Relaxed crystal structures

KMo2SbSe (P-6m2), relaxed in r2SCAN+rVV10:
{"group": "P-6m2", "cell": {"a": 10.524, "c": 4.547}, "sites": [["K", "3k", 0.5199, 0.4801, 0.5], ["Mo", "3j", 0.083, 0.917, 0], ["Mo", "3k", 0.9156, 0.0844, 0.5], ["Sb", "3j", 0.8187, 0.1813, 0], ["Se", "3k", 0.165, 0.835, 0.5]]}

Cs2Mo3Re3Sb3Se3 (P-6), relaxed in r2SCAN+rVV10:
{"group": "P-6", "cell": {"a": 9.895, "c": 4.488}, "sites": [["Cs", "1c", "1/3", "2/3", 0], ["Cs", "1f", "2/3", "1/3", 0.5], ["Re", "3j", 0.1398, 0.9775, 0], ["Mo", "3k", 0.856, 0.0226, 0.5], ["Sb", "3j", 0.703, 0.0485, 0], ["Se", "3k", 0.2808, 0.9545, 0.5]]}

Cs3Mo5RuSb3Se3 (Amm2), relaxed in r2SCAN+rVV10:
{"group": "Amm2", "cell": {"a": 4.533, "b": 11.105, "c": 19.574}, "sites": [["Cs", "2b", 0.5, 0, 0.5217], ["Cs", "4e", 0.5, 0.771, 0.7473], ["Ru", "2a", 0, 0, 0.0821], ["Mo", "4d", 0, 0.1198, 0.9629], ["Mo", "2b", 0.5, 0, 0.9229], ["Mo", "4e", 0.5, 0.1189, 0.0414], ["Sb", "2a", 0, 0, 0.8356], ["Sb", "4d", 0, 0.2455, 0.0882], ["Se", "2b", 0.5, 0, 0.1551], ["Se", "4e", 0.5, 0.235, 0.9259]]}

K3Mo4Tc2Sb3Se3 (Amm2), relaxed in r2SCAN+rVV10:
{"group": "Amm2", "cell": {"a": 4.514, "b": 10.543, "c": 18.012}, "sites": [["K", "2b", 0.5, 0, 0.521], ["K", "4e", 0.5, 0.7792, 0.7432], ["Mo", "2a", 0, 0, 0.0882], ["Tc", "4d", 0, 0.1256, 0.9618], ["Mo", "2b", 0.5, 0, 0.9202], ["Mo", "4e", 0.5, 0.1267, 0.0467], ["Sb", "2a", 0, 0, 0.8263], ["Sb", "4d", 0, 0.2694, 0.091], ["Se", "2b", 0.5, 0, 0.1714], ["Se", "4e", 0.5, 0.2469, 0.921]]}

Rb2Mo3Tc3Sb3Se3 (P-6), relaxed in r2SCAN+rVV10:
{"group": "P-6", "cell": {"a": 9.558, "c": 4.499}, "sites": [["Rb", "1c", "1/3", "2/3", 0], ["Rb", "1f", "2/3", "1/3", 0.5], ["Tc", "3j", 0.1428, 0.9718, 0], ["Mo", "3k", 0.8552, 0.0281, 0.5], ["Sb", "3j", 0.7011, 0.0585, 0], ["Se", "3k", 0.2834, 0.9447, 0.5]]}

CsRbMo3Tc3Sb3Se3 (P21/m), relaxed in r2SCAN+rVV10:
{"group": "P2_1/m", "cell": {"a": 9.576, "b": 4.497, "c": 17.032, "beta": 90.98}, "sites": [["Cs", "2e", 0.2659, 0.75, 0.0689], ["Rb", "2e", 0.7352, 0.75, 0.5847], ["Tc", "2e", 0.6521, 0.25, 0.3275], ["Tc", "2e", 0.9086, 0.25, 0.2755], ["Tc", "2e", 0.6955, 0.25, 0.1758], ["Mo", "2e", 0.8536, 0.75, 0.1904], ["Mo", "2e", 0.5935, 0.75, 0.2442], ["Mo", "2e", 0.8101, 0.75, 0.3443], ["Sb", "2e", 0.9616, 0.25, 0.1174], ["Sb", "2e", 0.4241, 0.25, 0.226], ["Sb", "2e", 0.871, 0.25, 0.435], ["Se", "2e", 0.555, 0.75, 0.3954], ["Se", "2e", 0.0622, 0.75, 0.2893], ["Se", "2e", 0.6402, 0.75, 0.094]]}

Rb2Mo3Tc3Sb3Se3 (Pm), no spin, relaxed in r2SCAN+rVV10:
{"group": "Pm", "cell": {"a": 9.562, "b": 4.49, "c": 9.479, "beta": 119.28}, "sites": [["Rb", "1a", 0.3333, 0, 0.6667], ["Rb", "1b", 0.6597, 0.5, 0.3326], ["Tc", "1a", 0.1135, 0, 0.9501], ["Tc", "1a", 0.0019, 0, 0.1561], ["Mo", "1a", 0.8049, 0, 0.8435], ["Sb", "1a", 0.3256, 0, 0.2731], ["Se", "1a", 0.6977, 0, 0.0495], ["Se", "1a", 0.9209, 0, 0.6451], ["Tc", "1b", 0.1469, 0.5, 0.1275], ["Mo", "1b", 0.8351, 0.5, 0.0183], ["Mo", "1b", 0.9492, 0.5, 0.8141], ["Sb", "1b", 0.2846, 0.5, 0.9381], ["Sb", "1b", 0.0516, 0.5, 0.3539], ["Se", "1b", 0.636, 0.5, 0.7023]]}

CsRbMo3Tc3Sb3Se3 (P21/m), relaxed in LDA:
{"group": "P2_1/m", "cell": {"a": 9.461, "b": 4.446, "c": 16.473, "beta": 88.89}, "sites": [["Cs", "2e", 0.2554, 0.75, 0.0863], ["Rb", "2e", 0.7541, 0.75, 0.5797], ["Mo", "2e", 0.6542, 0.25, 0.3381], ["Mo", "2e", 0.9145, 0.25, 0.2762], ["Tc", "2e", 0.6968, 0.25, 0.1801], ["Tc", "2e", 0.8572, 0.75, 0.1941], ["Tc", "2e", 0.5984, 0.75, 0.254], ["Mo", "2e", 0.8141, 0.75, 0.3505], ["Sb", "2e", 0.9505, 0.25, 0.1067], ["Sb", "2e", 0.4269, 0.25, 0.2321], ["Se", "2e", 0.8719, 0.25, 0.433], ["Se", "2e", 0.5568, 0.75, 0.406], ["Se", "2e", 0.0653, 0.75, 0.2877], ["Sb", "2e", 0.6406, 0.75, 0.0909]]}

CsRbW3Tc3Sb3Se3 (P21/m), relaxed in r2SCAN+rVV10:
{"group": "P2_1/m", "cell": {"a": 9.65, "b": 4.481, "c": 17.013, "beta": 89.3}, "sites": [["Cs", "2e", 0.2533, 0.75, 0.0828], ["Rb", "2e", 0.7518, 0.75, 0.5805], ["W", "2e", 0.6527, 0.25, 0.3362], ["W", "2e", 0.9077, 0.25, 0.2777], ["Tc", "2e", 0.6941, 0.25, 0.183], ["Tc", "2e", 0.8544, 0.75, 0.1978], ["Tc", "2e", 0.5959, 0.75, 0.2554], ["W", "2e", 0.8097, 0.75, 0.3496], ["Sb", "2e", 0.946, 0.25, 0.1117], ["Sb", "2e", 0.4251, 0.25, 0.2316], ["Se", "2e", 0.8685, 0.25, 0.4339], ["Se", "2e", 0.555, 0.75, 0.4068], ["Se", "2e", 0.0629, 0.75, 0.2923], ["Sb", "2e", 0.6401, 0.75, 0.096]]}

CsRbWMo2Tc3Sb3Se3 (P21/m), relaxed in r2SCAN+rVV10:
{"group": "P2_1/m", "cell": {"a": 9.641, "b": 4.487, "c": 16.966, "beta": 89.4}, "sites": [["Cs", "2e", 0.2532, 0.75, 0.0835], ["Rb", "2e", 0.7538, 0.75, 0.5802], ["W", "2e", 0.6543, 0.25, 0.336], ["Mo", "2e", 0.9096, 0.25, 0.2786], ["Tc", "2e", 0.6943, 0.25, 0.1831], ["Tc", "2e", 0.8544, 0.75, 0.1982], ["Tc", "2e", 0.5973, 0.75, 0.2552], ["Mo", "2e", 0.8118, 0.75, 0.3503], ["Sb", "2e", 0.9457, 0.25, 0.1126], ["Sb", "2e", 0.4257, 0.25, 0.232], ["Se", "2e", 0.8666, 0.25, 0.434], ["Se", "2e", 0.5558, 0.75, 0.4056], ["Se", "2e", 0.0623, 0.75, 0.2909], ["Sb", "2e", 0.6404, 0.75, 0.0954]]}

CsRbWMo2Tc3Sb3Se3 (P21/m), relaxed in HSEsol:
{"group": "P2_1/m", "cell": {"a": 9.698, "b": 4.448, "c": 16.916, "beta": 89.12}, "sites": [["Cs", "2e", 0.2534, 0.75, 0.085], ["Rb", "2e", 0.7541, 0.75, 0.5816], ["W", "2e", 0.6567, 0.25, 0.3353], ["Mo", "2e", 0.9081, 0.25, 0.2778], ["Tc", "2e", 0.6966, 0.25, 0.183], ["Tc", "2e", 0.8542, 0.75, 0.1984], ["Tc", "2e", 0.6008, 0.75, 0.2556], ["Mo", "2e", 0.812, 0.75, 0.3493], ["Sb", "2e", 0.9431, 0.25, 0.1122], ["Sb", "2e", 0.4326, 0.25, 0.2307], ["Se", "2e", 0.8654, 0.25, 0.4314], ["Se", "2e", 0.5611, 0.75, 0.404], ["Se", "2e", 0.0572, 0.75, 0.2893], ["Sb", "2e", 0.6424, 0.75, 0.0971]]}

CsRbWMo2Tc3Sb3Se3 (P21/m), relaxed in r2SCAN+rVV10:
{"group": "P2_1/m", "cell": {"a": 9.781, "b": 4.487, "c": 16.632, "beta": 90.38}, "sites": [["Cs", "2e", 0.2299, 0.75, 0.084], ["Rb", "2e", 0.7663, 0.75, 0.5824], ["Tc", "2e", 0.6582, 0.25, 0.3284], ["Tc", "2e", 0.6985, 0.25, 0.1711], ["Tc", "2e", 0.598, 0.75, 0.2421], ["W", "2e", 0.8078, 0.75, 0.3409], ["Mo", "2e", 0.908, 0.25, 0.2697], ["Mo", "2e", 0.8483, 0.75, 0.1844], ["Sb", "2e", 0.6193, 0.75, 0.08], ["Sb", "2e", 0.4375, 0.25, 0.228], ["Sb", "2e", 0.5367, 0.75, 0.4017], ["Se", "2e", 0.8664, 0.25, 0.425], ["Se", "2e", 0.061, 0.75, 0.2855], ["Se", "2e", 0.9414, 0.25, 0.1144]]}
